Relaxed structures from a DFT study of these cases:
- MoO2Br2 adsorbed on a full inhibitor layer of (dimethylamino)trimethylsilane (bound by SiMe3(NMe2) + H* → SiC3H9* + C2H7N; 2.7 per nm²) on amorphous Al2O3 with 7.2 OH per nm²
- the reaction O-H* + MoO2Br2 → O-MoO2Br* + HBr at a full inhibitor layer of (dimethylamino)trimethylsilane (bound by SiMe3(NMe2) + H* → SiC3H9* + C2H7N; 2.7 per nm²) on amorphous Al2O3 with 7.2 OH per nm²
- the reaction MoO2Br2 → MoO2Br* + Br* at a full inhibitor layer of (dimethylamino)trimethylsilane (bound by SiMe3(NMe2) + H* → SiC3H9* + C2H7N; 2.7 per nm²) on amorphous Al2O3 with 7.2 OH per nm²
- the reaction O-[C3H9Si]* + MoO2Br2 → O-MoOBr2(O[C3H9Si])* at a full inhibitor layer of (dimethylamino)trimethylsilane (bound by SiMe3(NMe2) + H* → SiC3H9* + C2H7N; 2.7 per nm²) on amorphous Al2O3 with 7.2 OH per nm²
- MoO2Br2 adsorbed on a full inhibitor layer of (dimethylamino)trimethylsilane (bound by SiMe3(NMe2) + H* → SiC3H9* + C2H7N; 2.7 per nm²), less one molecule per cell, on amorphous Al2O3 with 7.2 OH per nm²
- the reaction O-H* + MoO2Br2 → O-MoO2Br* + HBr at a full inhibitor layer of (dimethylamino)trimethylsilane (bound by SiMe3(NMe2) + H* → SiC3H9* + C2H7N; 2.7 per nm²), less one molecule per cell, on amorphous Al2O3 with 7.2 OH per nm²
- the reaction O-[C3H9Si]* + MoO2Br2 → O-MoO2Br* + [C3H9Si]Br at a full inhibitor layer of (dimethylamino)trimethylsilane (bound by SiMe3(NMe2) + H* → SiC3H9* + C2H7N; 2.7 per nm²), less one molecule per cell, on amorphous Al2O3 with 7.2 OH per nm²

They can include metastable forms and reference structures, such as a clean host or a free molecule. Learned potentials proposed many of the starting structures, and made any amorphous part.

A slab (Al36Br2C9H38MoO63Si3), relaxed in r2SCAN+rVV10 with the first 52 atoms held:
152
Lattice="10.3634 0 0 -0.0736 10.699 0 0 0 27.5" pbc="T T F"
H 0.559 4.656 6
H 9.607 0.713 6.199
H 5.632 10.403 6.731
O 0.467 5.129 6.829
O 9.748 10.666 6.761
H 9.216 6.821 7.071
O 5.081 10.394 7.52
H 5.85 3.325 7.611
H 1.074 0.032 7.696
O 8.667 6.339 7.703
O 9.895 2.857 7.856
O 7.309 9.059 7.923
O 7.394 1.112 8.008
O 5.21 2.731 8.013
O 2.407 3.369 8.13
Al 9.449 4.684 8.081
Al 1.776 5.05 8.104
O 2.843 6.349 8.106
Al 8.641 10.293 8.097
O 1.708 0.529 8.281
Al 1.059 2.227 8.485
Al 5.694 1.061 8.626
O 7.882 4.029 8.639
O 9.609 8.793 8.656
Al 8.473 2.212 8.85
Al 5.698 9.097 8.78
Al 8.071 7.672 8.858
O 3.776 9.044 9.201
Al 3.864 3.176 9.336
O 0.419 4.942 9.326
O 9.387 0.712 9.424
Al 3.141 7.388 9.432
O 4.031 1.361 9.509
O 6.329 7.542 9.528
Al 2.936 10.63 9.5
O 5.972 10.427 9.972
Al 6.879 4.149 10.114
O 0.801 2.328 10.245
O 5.134 4.168 10.174
Al 10.305 8.272 10.16
O 1.593 7.613 10.329
O 9.011 7.104 10.36
O 7.605 2.534 10.503
O 2.728 4.054 10.619
Al 0.226 0.58 10.739
O 4.096 6.629 10.674
Al 0.954 4.024 10.781
O 1.936 10.629 10.955
O 7.274 5.504 11.122
Al 5.875 6.843 11.183
O 9.971 9.604 11.252
Al 4.009 4.947 11.604
Al 5.895 10.113 11.638
Al 8.885 5.933 11.72
O 10.052 4.548 11.949
Al 8.02 1.819 12.088
Al 1.992 7.274 12.077
O 9.734 1.305 12.214
O 6.377 8.446 12.203
O 4.395 10.542 12.485
O 6.871 0.565 12.587
O 2.479 5.65 12.566
O 5.239 5.971 12.616
O 0.277 7.443 12.661
Al 2.561 10.393 12.69
O 4.508 3.586 12.786
Al 10.101 9.148 12.902
O 2.757 8.526 13.059
O 7.642 3.12 13.186
O 2.31 1.443 13.306
O 8.605 5.936 13.532
O 0.906 10.234 13.523
Al 0.399 1.226 13.723
Al 3.517 2.557 13.79
Al 6.031 3.347 13.786
Al 9.648 4.342 13.828
Al 7.074 8.483 13.886
Al 5.386 0.245 14.01
O 8.82 8.644 13.965
Al 2.249 5.408 14.302
Al 5.152 6.141 14.318
O 0.211 2.891 14.372
Al 9.948 7.029 14.415
O 5.071 1.914 14.5
O 0.543 5.504 14.514
H 1.615 3.35 14.812
O 2.582 3.719 14.79
O 6.62 9.981 14.787
O 6.012 4.7 14.92
O 3.509 6.561 14.863
O 6.49 7.145 14.85
Al 2.844 8.335 14.929
O 3.847 10.027 14.867
O 9.498 0.821 14.988
O 1.007 8.01 15.158
Al 7.624 5.621 15.306
O 8.649 4.15 15.384
Al 8.072 10.632 15.651
Al 9.279 2.514 15.792
H 3.722 10.305 15.784
O 8.919 6.806 15.933
H 0.926 8.071 16.12
O 7.654 1.581 16.257
H 8.622 7.647 16.33
O 2.939 8.505 16.694
H 6.963 1.866 16.857
O 8.442 9.47 16.878
H 1.948 4.962 17.11
H 0.321 5.669 17.05
H 6.038 9.108 17.2
O 10.155 2.606 17.284
O 7.039 5.42 17.285
H 5.695 7.43 17.343
H 4.477 0.478 17.575
C 1.052 5.181 17.696
O 4.33 5.32 17.69
H 1.059 9.613 17.701
H 0.474 0.544 17.899
C 5.548 8.382 17.852
Si 3.75 8.83 18.051
H 2.886 0.449 18.341
C 0.412 10.235 18.323
C 3.794 10.681 18.341
Si 0.347 3.616 18.425
Mo 5.804 4.995 18.396
Si 9.056 9.557 18.4
H 1.347 5.878 18.484
H 9.74 7.179 18.551
H 2.564 2.571 18.787
H 6.098 8.378 18.794
Br 5.838 2.676 18.883
H 8.25 1.033 19.102
H 8.619 4.739 19.101
C 9.099 7.843 19.133
H 8.11 7.387 19.172
H 4.339 0.204 19.303
H 0.863 10.29 19.317
C 1.715 2.823 19.427
H 6.959 10.481 19.422
C 8.1 0.011 19.457
H 3.103 6.896 19.465
C 2.983 7.979 19.527
C 9.342 4.103 19.616
H 1.913 8.185 19.587
H 1.404 1.913 19.944
H 8.82 3.238 20.032
H 2.07 3.533 20.181
H 9.49 7.872 20.154
H 9.741 4.69 20.448
Br 5.943 6.034 20.537
H 3.443 8.316 20.46
H 8.345 10.676 20.503

A slab (Al36Br2C9H38MoO63Si3), relaxed in r2SCAN+rVV10 with the first 52 atoms held:
152
Lattice="10.3634 0 0 -0.0736 10.699 0 0 0 27.5" pbc="T T F"
H 0.559 4.656 6
H 9.607 0.713 6.199
H 5.632 10.403 6.731
O 0.467 5.129 6.829
O 9.748 10.666 6.761
H 9.216 6.821 7.071
O 5.081 10.394 7.52
H 5.85 3.325 7.611
H 1.074 0.032 7.696
O 8.667 6.339 7.703
O 9.895 2.857 7.856
O 7.309 9.059 7.923
O 7.394 1.112 8.008
O 5.21 2.731 8.013
O 2.407 3.369 8.13
Al 9.449 4.684 8.081
Al 1.776 5.05 8.104
O 2.843 6.349 8.106
Al 8.641 10.293 8.097
O 1.708 0.529 8.281
Al 1.059 2.227 8.485
Al 5.694 1.061 8.626
O 7.882 4.029 8.639
O 9.609 8.793 8.656
Al 8.473 2.212 8.85
Al 5.698 9.097 8.78
Al 8.071 7.672 8.858
O 3.776 9.044 9.201
Al 3.864 3.176 9.336
O 0.419 4.942 9.326
O 9.387 0.712 9.424
Al 3.141 7.388 9.432
O 4.031 1.361 9.509
O 6.329 7.542 9.528
Al 2.936 10.63 9.5
O 5.972 10.427 9.972
Al 6.879 4.149 10.114
O 0.801 2.328 10.245
O 5.134 4.168 10.174
Al 10.305 8.272 10.16
O 1.593 7.613 10.329
O 9.011 7.104 10.36
O 7.605 2.534 10.503
O 2.728 4.054 10.619
Al 0.226 0.58 10.739
O 4.096 6.629 10.674
Al 0.954 4.024 10.781
O 1.936 10.629 10.955
O 7.274 5.504 11.122
Al 5.875 6.843 11.183
O 9.971 9.604 11.252
Al 4.009 4.947 11.604
Al 5.912 10.126 11.637
Al 8.882 5.905 11.705
O 10.012 4.496 11.915
Al 8.057 1.806 12.086
Al 1.954 7.324 12.072
O 9.769 1.276 12.227
O 6.346 8.427 12.17
O 2.341 5.705 12.401
O 4.412 10.536 12.48
O 6.927 0.54 12.595
O 5.311 5.88 12.557
O 0.242 7.494 12.731
Al 2.575 10.384 12.73
Al 10.054 9.174 12.911
O 2.782 8.52 13.052
O 3.856 4.019 13.21
O 7.853 3.031 13.317
O 2.364 1.412 13.424
O 8.697 5.937 13.531
O 0.897 10.208 13.546
Al 0.433 1.204 13.748
Al 9.673 4.251 13.78
Al 6.958 8.408 13.846
Al 5.342 0.197 14.029
Al 3.505 2.561 14.046
O 8.678 8.929 13.975
Al 2.463 5.085 14.076
Al 5.186 5.857 14.257
O 0.186 2.82 14.399
O 0.721 5.312 14.419
Al 10.206 6.822 14.419
O 5.141 1.914 14.453
Al 6.646 2.975 14.586
O 3.564 6.402 14.733
O 6.489 7.017 14.778
O 6.536 9.9 14.797
O 3.802 10.016 14.843
Al 2.954 8.158 14.879
O 9.479 0.784 15.043
O 6.141 4.584 15.044
O 1.118 7.907 15.19
O 2.646 3.588 15.267
Al 7.716 5.678 15.288
Al 8.28 10.195 15.278
O 8.727 4.203 15.401
H 1.743 3.308 15.494
Al 9.311 2.503 15.759
O 9.051 6.844 15.843
H 3.647 10.27 15.762
O 7.432 1.991 15.924
H 1.098 7.846 16.154
H 8.827 7.696 16.275
O 3.169 8.302 16.632
H 7.038 2.089 16.8
O 8.5 9.373 16.78
H 0.295 5.594 17.176
O 10.019 2.551 17.335
H 1.916 4.896 17.276
O 7.155 5.546 17.299
H 4.666 0.449 17.419
H 6.185 9.286 17.366
H 5.984 7.591 17.5
H 1.119 9.512 17.479
H 0.586 0.475 17.578
O 4.422 5.555 17.587
H 2.918 0.466 17.726
C 0.999 5.084 17.837
C 3.866 0.031 18.041
C 5.697 8.528 17.979
Si 3.86 8.846 17.979
C 0.521 10.203 18.077
Mo 5.848 5.126 18.329
Si 9.146 9.599 18.276
Si 0.226 3.524 18.509
H 9.703 7.206 18.608
H 8.377 1.155 18.734
Br 5.722 2.779 18.709
H 1.251 5.759 18.661
H 2.354 2.304 18.919
H 6.143 8.572 18.973
H 1.023 10.327 19.038
H 4.049 0.382 19.061
C 8.249 0.186 19.224
H 8.561 4.765 19.171
C 9.156 7.964 19.174
H 8.151 7.58 19.349
H 7.11 10.656 19.291
C 1.515 2.634 19.534
H 3.17 7.019 19.494
C 3.037 8.103 19.486
H 1.963 8.295 19.49
C 9.215 4.05 19.676
H 1.111 1.759 20.048
H 8.616 3.213 20.038
H 9.646 8.064 20.147
H 8.636 0.29 20.242
H 1.908 3.316 20.295
H 3.456 8.501 20.413
H 9.63 4.57 20.544
Br 5.942 6.053 20.525

A slab (Al36C9H38O61Si3), relaxed in r2SCAN+rVV10 with the first 52 atoms held:
147
Lattice="10.3634 0 0 -0.0736 10.699 0 0 0 27.5" pbc="T T F"
H 0.559 4.656 6
H 9.607 0.713 6.199
H 5.632 10.403 6.731
O 0.467 5.129 6.829
O 9.748 10.666 6.761
H 9.216 6.821 7.071
O 5.081 10.394 7.52
H 5.85 3.325 7.611
H 1.074 0.032 7.696
O 8.667 6.339 7.703
O 9.895 2.857 7.856
O 7.309 9.059 7.923
O 7.394 1.112 8.008
O 5.21 2.731 8.013
O 2.407 3.369 8.13
Al 9.449 4.684 8.081
Al 1.776 5.05 8.104
O 2.843 6.349 8.106
Al 8.641 10.293 8.097
O 1.708 0.529 8.281
Al 1.059 2.227 8.485
Al 5.694 1.061 8.626
O 7.882 4.029 8.639
O 9.609 8.793 8.656
Al 8.473 2.212 8.85
Al 5.698 9.097 8.78
Al 8.071 7.672 8.858
O 3.776 9.044 9.201
Al 3.864 3.176 9.336
O 0.419 4.942 9.326
O 9.387 0.712 9.424
Al 3.141 7.388 9.432
O 4.031 1.361 9.509
O 6.329 7.542 9.528
Al 2.936 10.63 9.5
O 5.972 10.427 9.972
Al 6.879 4.149 10.114
O 0.801 2.328 10.245
O 5.134 4.168 10.174
Al 10.305 8.272 10.16
O 1.593 7.613 10.329
O 9.011 7.104 10.36
O 7.605 2.534 10.503
O 2.728 4.054 10.619
Al 0.226 0.58 10.739
O 4.096 6.629 10.674
Al 0.954 4.024 10.781
O 1.936 10.629 10.955
O 7.274 5.504 11.122
Al 5.875 6.843 11.183
O 9.971 9.604 11.252
Al 4.009 4.947 11.604
Al 5.879 10.118 11.639
Al 8.89 5.925 11.7
O 10.066 4.554 11.953
Al 8.002 1.814 12.093
Al 1.999 7.282 12.086
O 9.723 1.309 12.204
O 6.372 8.453 12.189
O 4.383 10.542 12.495
O 6.871 0.547 12.59
O 2.475 5.651 12.566
O 5.24 5.968 12.613
O 0.293 7.455 12.684
Al 2.548 10.397 12.701
O 4.487 3.603 12.81
Al 10.096 9.152 12.902
O 2.756 8.531 13.081
O 7.592 3.114 13.173
O 2.291 1.447 13.296
O 8.631 5.945 13.503
O 0.889 10.24 13.536
Al 0.368 1.227 13.721
Al 3.496 2.554 13.794
Al 6.006 3.345 13.812
Al 9.709 4.357 13.826
Al 7.078 8.524 13.866
Al 5.361 0.243 14.029
O 8.825 8.631 13.967
Al 2.262 5.402 14.304
Al 5.148 6.152 14.314
O 0.211 2.891 14.363
Al 9.969 7.061 14.449
O 5.048 1.914 14.499
O 0.559 5.528 14.538
O 2.577 3.716 14.806
O 6.507 7.153 14.78
O 6.601 9.986 14.802
O 9.411 0.846 14.947
H 1.618 3.346 14.85
O 6.037 4.729 14.93
O 3.513 6.55 14.862
O 3.828 10.04 14.888
Al 2.863 8.332 14.959
Al 7.652 5.641 15.087
O 1.017 8.031 15.214
O 8.64 4.171 15.332
Al 8.021 10.665 15.698
Al 9.224 2.525 15.759
H 3.757 10.279 15.824
O 8.866 6.765 15.934
H 0.936 8.103 16.176
O 7.59 1.62 16.278
H 8.562 7.598 16.343
O 3.053 8.44 16.71
O 8.435 9.499 16.899
H 6.992 1.882 16.979
H 0.687 5.564 17.073
O 10.121 2.596 17.224
H 6.217 7.966 17.202
H 5.186 10.69 17.451
H 2.104 4.611 17.552
H 1.186 9.669 17.573
H 0.557 0.597 17.686
H 5.303 6.536 17.733
C 1.146 5.013 17.898
C 5.527 7.584 17.956
Si 3.958 8.597 18.047
H 3.637 0.37 18.075
H 8.276 4.941 18.211
C 0.531 10.315 18.163
C 4.433 10.417 18.202
Si 0.009 3.634 18.45
Si 9.184 9.612 18.369
H 9.873 7.223 18.482
H 1.354 5.718 18.706
H 6.041 7.609 18.922
C 8.73 4.346 19.009
H 8.215 1.041 19.105
C 9.289 7.904 19.105
H 1.008 10.449 19.138
H 8.303 7.456 19.238
H 4.868 10.648 19.177
H 8.03 3.552 19.284
C 8.254 0.019 19.492
H 1.762 2.301 19.599
H 3.035 6.954 19.637
C 3.029 8.044 19.57
H 1.99 8.374 19.575
H 7.158 10.349 19.6
C 0.804 2.742 19.887
H 8.841 4.999 19.878
H 9.772 7.943 20.085
H 0.168 1.938 20.263
H 8.696 0.067 20.491
H 3.507 8.427 20.476
H 0.992 3.434 20.713

A slab (Al36C9H38O61Si3), relaxed in r2SCAN+rVV10 with the first 52 atoms held:
147
Lattice="10.3634 0 0 -0.0736 10.699 0 0 0 27.5" pbc="T T F"
H 0.559 4.656 6
H 9.607 0.713 6.199
H 5.632 10.403 6.731
O 0.467 5.129 6.829
O 9.748 10.666 6.761
H 9.216 6.821 7.071
O 5.081 10.394 7.52
H 5.85 3.325 7.611
H 1.074 0.032 7.696
O 8.667 6.339 7.703
O 9.895 2.857 7.856
O 7.309 9.059 7.923
O 7.394 1.112 8.008
O 5.21 2.731 8.013
O 2.407 3.369 8.13
Al 9.449 4.684 8.081
Al 1.776 5.05 8.104
O 2.843 6.349 8.106
Al 8.641 10.293 8.097
O 1.708 0.529 8.281
Al 1.059 2.227 8.485
Al 5.694 1.061 8.626
O 7.882 4.029 8.639
O 9.609 8.793 8.656
Al 8.473 2.212 8.85
Al 5.698 9.097 8.78
Al 8.071 7.672 8.858
O 3.776 9.044 9.201
Al 3.864 3.176 9.336
O 0.419 4.942 9.326
O 9.387 0.712 9.424
Al 3.141 7.388 9.432
O 4.031 1.361 9.509
O 6.329 7.542 9.528
Al 2.936 10.63 9.5
O 5.972 10.427 9.972
Al 6.879 4.149 10.114
O 0.801 2.328 10.245
O 5.134 4.168 10.174
Al 10.305 8.272 10.16
O 1.593 7.613 10.329
O 9.011 7.104 10.36
O 7.605 2.534 10.503
O 2.728 4.054 10.619
Al 0.226 0.58 10.739
O 4.096 6.629 10.674
Al 0.954 4.024 10.781
O 1.936 10.629 10.955
O 7.274 5.504 11.122
Al 5.875 6.843 11.183
O 9.971 9.604 11.252
Al 4.009 4.947 11.604
Al 5.888 10.139 11.639
Al 8.888 5.896 11.682
O 10.028 4.503 11.919
Al 8.038 1.804 12.099
Al 1.969 7.337 12.083
O 9.759 1.28 12.219
O 6.331 8.439 12.154
O 2.354 5.714 12.41
O 4.403 10.548 12.513
O 6.927 0.52 12.594
O 5.312 5.871 12.555
Al 2.566 10.393 12.73
O 0.268 7.512 12.755
Al 10.057 9.182 12.91
O 2.788 8.535 13.074
O 3.855 4.014 13.217
O 7.788 3.015 13.327
O 2.365 1.41 13.433
O 8.73 5.958 13.495
O 0.891 10.22 13.548
Al 0.421 1.211 13.739
Al 9.752 4.284 13.782
Al 6.964 8.458 13.816
O 8.692 8.924 13.981
Al 5.34 0.2 14.065
Al 3.497 2.56 14.065
Al 2.487 5.092 14.087
Al 5.196 5.884 14.259
O 0.195 2.829 14.369
O 0.749 5.352 14.439
O 5.133 1.92 14.481
Al 10.235 6.865 14.453
Al 6.618 2.997 14.621
O 3.579 6.41 14.741
O 6.518 7.041 14.703
O 6.558 9.915 14.815
Al 2.977 8.17 14.911
O 3.853 9.986 14.913
O 9.433 0.807 15.009
O 6.187 4.644 15.066
Al 7.755 5.696 15.08
O 1.129 7.947 15.234
O 2.679 3.616 15.286
Al 8.299 10.18 15.304
O 8.756 4.239 15.359
Al 9.294 2.519 15.72
H 1.827 3.356 15.663
O 9.015 6.82 15.845
H 3.812 10.115 15.871
O 7.414 2.077 15.988
H 1.102 7.935 16.2
H 8.793 7.672 16.283
O 3.223 8.265 16.66
O 8.563 9.356 16.793
H 7.078 2.236 16.876
H 0.612 5.467 17.058
O 10.048 2.527 17.265
H 6.384 7.671 17.27
H 5.345 6.247 17.5
H 0.711 0.48 17.556
H 1.294 9.528 17.551
H 5.375 10.413 17.575
H 2.028 4.648 17.727
C 5.618 7.226 17.909
C 1.014 4.988 17.954
Si 4.097 8.313 18.022
C 0.64 10.222 18.082
H 3.823 0.07 18.21
H 8.134 4.825 18.21
Si 9.258 9.601 18.275
C 4.613 10.101 18.299
Si 10.268 3.583 18.488
H 9.742 7.184 18.575
H 1.091 5.741 18.741
H 8.379 1.125 18.751
H 6.052 7.056 18.898
C 8.608 4.27 19.026
H 1.085 10.392 19.068
C 8.323 0.145 19.229
C 9.254 7.964 19.164
H 7.926 3.474 19.339
H 5.032 10.257 19.295
H 7.204 10.541 19.293
H 8.238 7.625 19.373
H 3.008 6.644 19.485
C 3.098 7.732 19.492
H 2.091 8.152 19.502
H 1.666 2.263 19.619
C 0.718 2.711 19.927
H 8.709 4.96 19.868
H 9.786 8.038 20.117
H 8.7 0.257 20.248
H 0.092 1.917 20.337
H 3.59 8.015 20.427
H 0.933 3.418 20.733

A slab (Al36Br2C9H38MoO63Si3), relaxed in r2SCAN+rVV10 with the first 52 atoms held:
152
Lattice="10.3634 0 0 -0.0736 10.699 0 0 0 27.5" pbc="T T F"
H 0.559 4.656 6
H 9.607 0.713 6.199
H 5.632 10.403 6.731
O 0.467 5.129 6.829
O 9.748 10.666 6.761
H 9.216 6.821 7.071
O 5.081 10.394 7.52
H 5.85 3.325 7.611
H 1.074 0.032 7.696
O 8.667 6.339 7.703
O 9.895 2.857 7.856
O 7.309 9.059 7.923
O 7.394 1.112 8.008
O 5.21 2.731 8.013
O 2.407 3.369 8.13
Al 9.449 4.684 8.081
Al 1.776 5.05 8.104
O 2.843 6.349 8.106
Al 8.641 10.293 8.097
O 1.708 0.529 8.281
Al 1.059 2.227 8.485
Al 5.694 1.061 8.626
O 7.882 4.029 8.639
O 9.609 8.793 8.656
Al 8.473 2.212 8.85
Al 5.698 9.097 8.78
Al 8.071 7.672 8.858
O 3.776 9.044 9.201
Al 3.864 3.176 9.336
O 0.419 4.942 9.326
O 9.387 0.712 9.424
Al 3.141 7.388 9.432
O 4.031 1.361 9.509
O 6.329 7.542 9.528
Al 2.936 10.63 9.5
O 5.972 10.427 9.972
Al 6.879 4.149 10.114
O 0.801 2.328 10.245
O 5.134 4.168 10.174
Al 10.305 8.272 10.16
O 1.593 7.613 10.329
O 9.011 7.104 10.36
O 7.605 2.534 10.503
O 2.728 4.054 10.619
Al 0.226 0.58 10.739
O 4.096 6.629 10.674
Al 0.954 4.024 10.781
O 1.936 10.629 10.955
O 7.274 5.504 11.122
Al 5.875 6.843 11.183
O 9.971 9.604 11.252
Al 4.009 4.947 11.604
Al 5.894 10.136 11.647
Al 8.878 5.928 11.717
O 10.07 4.558 11.957
Al 8.028 1.812 12.083
Al 1.996 7.298 12.092
O 9.749 1.317 12.213
O 6.367 8.434 12.165
O 4.4 10.537 12.52
O 6.937 0.528 12.567
O 2.476 5.664 12.552
O 5.243 5.971 12.609
O 0.283 7.5 12.728
Al 2.549 10.408 12.714
O 4.502 3.585 12.775
Al 10.099 9.183 12.909
O 2.735 8.556 13.081
O 7.655 3.125 13.159
O 2.306 1.447 13.293
O 8.679 6.028 13.514
O 0.854 10.279 13.594
Al 0.359 1.268 13.738
Al 6.043 3.326 13.741
Al 3.535 2.536 13.787
Al 9.708 4.363 13.821
Al 7.011 8.446 13.831
O 8.753 8.901 14.016
Al 5.326 0.194 14.095
Al 2.323 5.381 14.289
Al 5.194 6.107 14.314
O 0.242 2.893 14.413
O 5.096 1.897 14.459
O 0.628 5.488 14.541
Al 10.055 6.983 14.467
H 1.656 3.34 14.84
O 2.622 3.701 14.791
O 3.552 6.553 14.827
O 6.517 7.128 14.84
O 6.576 9.922 14.776
O 6.072 4.675 14.861
O 3.808 10.013 14.917
O 9.242 0.955 14.991
Al 2.888 8.326 14.974
O 1.033 8.045 15.206
O 8.736 4.224 15.324
Al 8.28 10.204 15.322
Al 7.649 5.65 15.39
Al 9.254 2.593 15.853
O 8.971 6.849 15.913
H 3.816 10.19 15.881
H 0.926 8.17 16.16
H 8.718 7.672 16.385
O 7.5 2.406 16.716
O 3.084 8.43 16.726
O 8.534 9.395 16.802
O 4.927 3.381 17.138
H 3.883 5.371 17.127
O 7.064 5.266 17.163
O 10.124 2.464 17.32
H 6.026 7.91 17.33
H 0.632 0.368 17.494
H 4.577 1.732 17.485
H 2.688 3.111 17.558
Mo 6.553 3.631 17.561
H 2.215 5.683 17.581
H 0.077 5.371 17.728
H 1.202 9.43 17.708
Br 4.858 0.346 17.823
C 3.253 5.845 17.876
Si 3.633 7.654 18.052
C 0.536 10.183 18.134
C 5.483 7.841 18.275
Si 9.148 9.593 18.333
H 2.403 1.65 18.512
C 2.284 2.734 18.497
Si 0.471 3.094 18.643
C 0.026 4.901 18.714
H 9.776 7.231 18.667
H 3.407 5.306 18.814
H 5.866 6.965 18.808
H 8.19 1.074 18.882
H 5.749 8.712 18.877
H 9.359 5.012 19.063
H 0.976 10.459 19.094
H 8.117 7.506 19.183
C 9.119 7.94 19.168
C 8.19 0.076 19.318
H 2.883 3.144 19.313
H 0.659 5.461 19.405
H 7.085 10.432 19.392
C 2.827 8.251 19.631
H 1.757 8.039 19.668
H 2.968 9.32 19.796
Br 6.631 3.415 19.943
H 9.463 8.028 20.202
H 8.586 0.155 20.332
C 10.328 2.391 20.302
H 0.234 1.343 20.43
H 9.27 2.504 20.532
H 3.296 7.722 20.467
H 0.524 2.963 21.05

A slab (Al36BrC9H37MoO63Si3), relaxed in r2SCAN+rVV10 with the first 52 atoms held:
150
Lattice="10.3634 0 0 -0.0736 10.699 0 0 0 27.5" pbc="T T F"
H 0.559 4.656 6
H 9.607 0.713 6.199
H 5.632 10.403 6.731
O 0.467 5.129 6.829
O 9.748 10.666 6.761
H 9.216 6.821 7.071
O 5.081 10.394 7.52
H 5.85 3.325 7.611
H 1.074 0.032 7.696
O 8.667 6.339 7.703
O 9.895 2.857 7.856
O 7.309 9.059 7.923
O 7.394 1.112 8.008
O 5.21 2.731 8.013
O 2.407 3.369 8.13
Al 9.449 4.684 8.081
Al 1.776 5.05 8.104
O 2.843 6.349 8.106
Al 8.641 10.293 8.097
O 1.708 0.529 8.281
Al 1.059 2.227 8.485
Al 5.694 1.061 8.626
O 7.882 4.029 8.639
O 9.609 8.793 8.656
Al 8.473 2.212 8.85
Al 5.698 9.097 8.78
Al 8.071 7.672 8.858
O 3.776 9.044 9.201
Al 3.864 3.176 9.336
O 0.419 4.942 9.326
O 9.387 0.712 9.424
Al 3.141 7.388 9.432
O 4.031 1.361 9.509
O 6.329 7.542 9.528
Al 2.936 10.63 9.5
O 5.972 10.427 9.972
Al 6.879 4.149 10.114
O 0.801 2.328 10.245
O 5.134 4.168 10.174
Al 10.305 8.272 10.16
O 1.593 7.613 10.329
O 9.011 7.104 10.36
O 7.605 2.534 10.503
O 2.728 4.054 10.619
Al 0.226 0.58 10.739
O 4.096 6.629 10.674
Al 0.954 4.024 10.781
O 1.936 10.629 10.955
O 7.274 5.504 11.122
Al 5.875 6.843 11.183
O 9.971 9.604 11.252
Al 4.009 4.947 11.604
Al 5.905 10.12 11.64
Al 8.878 5.931 11.707
O 10.053 4.555 11.931
Al 8.026 1.817 12.084
Al 1.998 7.295 12.093
O 9.736 1.292 12.221
O 6.392 8.435 12.183
O 4.412 10.528 12.501
O 6.913 0.542 12.583
O 2.485 5.668 12.563
O 5.24 5.986 12.62
O 0.286 7.497 12.718
Al 2.568 10.406 12.711
O 4.514 3.589 12.77
Al 10.113 9.176 12.908
O 7.665 3.144 13.147
O 2.742 8.554 13.084
O 2.328 1.438 13.301
O 8.664 6.03 13.493
O 0.873 10.27 13.59
Al 0.381 1.261 13.733
Al 6.052 3.353 13.741
Al 3.552 2.539 13.787
Al 9.657 4.348 13.786
Al 7.031 8.437 13.862
Al 5.398 0.221 14.043
O 8.781 8.887 14.04
O 0.235 2.902 14.332
Al 2.301 5.391 14.303
Al 5.185 6.124 14.329
O 5.124 1.907 14.448
O 0.596 5.469 14.502
Al 10.025 6.961 14.452
H 1.665 3.344 14.822
O 2.625 3.704 14.775
O 6.624 9.944 14.792
O 6.056 4.688 14.875
O 3.539 6.562 14.861
O 6.514 7.131 14.877
O 3.868 10.025 14.892
Al 2.872 8.336 14.969
O 9.338 0.943 15.066
O 1.017 8.008 15.199
O 8.715 4.185 15.317
Al 8.335 10.201 15.35
Al 7.615 5.593 15.463
H 3.806 10.261 15.83
Al 9.403 2.626 15.875
O 8.954 6.799 15.922
H 0.962 8.069 16.164
H 8.704 7.626 16.383
O 2.966 8.505 16.723
O 8.529 9.36 16.827
O 7.796 2.326 16.961
H 1.024 5.73 16.996
O 0.229 2.746 17.115
H 2.625 4.949 17.059
O 5.116 3.135 17.159
O 7.118 5.11 17.241
H 5.988 7.672 17.292
H 5.435 10.533 17.377
C 1.722 5.18 17.631
H 3.882 0.476 17.717
Mo 6.667 3.471 17.715
H 1.093 9.858 17.744
H 4.868 6.461 17.929
H 0.279 0.669 17.965
C 4.564 10.449 18.038
C 5.264 7.469 18.084
Si 3.865 8.7 18.067
Si 0.939 3.613 18.295
H 3.071 2.364 18.393
H 10.075 7.134 18.429
Si 9.095 9.437 18.381
C 0.34 10.358 18.36
H 2.025 5.837 18.451
H 8.381 7.118 18.903
H 4.961 0.079 19.029
H 5.799 7.467 19.038
C 9.313 7.685 18.984
H 7.706 0.6 19.105
C 2.308 2.649 19.119
H 9.251 4.722 19.178
H 1.866 8.016 19.397
H 0.749 10.444 19.369
C 7.873 10.304 19.484
H 1.958 1.746 19.621
C 10.041 4.088 19.589
C 2.842 8.449 19.621
H 6.944 9.741 19.576
H 2.798 3.279 19.868
H 9.576 3.203 20.03
H 9.611 7.684 20.037
Br 6.517 3.254 20.104
H 2.67 9.386 20.153
H 3.356 7.771 20.308
H 0.146 4.654 20.4
H 8.291 10.426 20.487
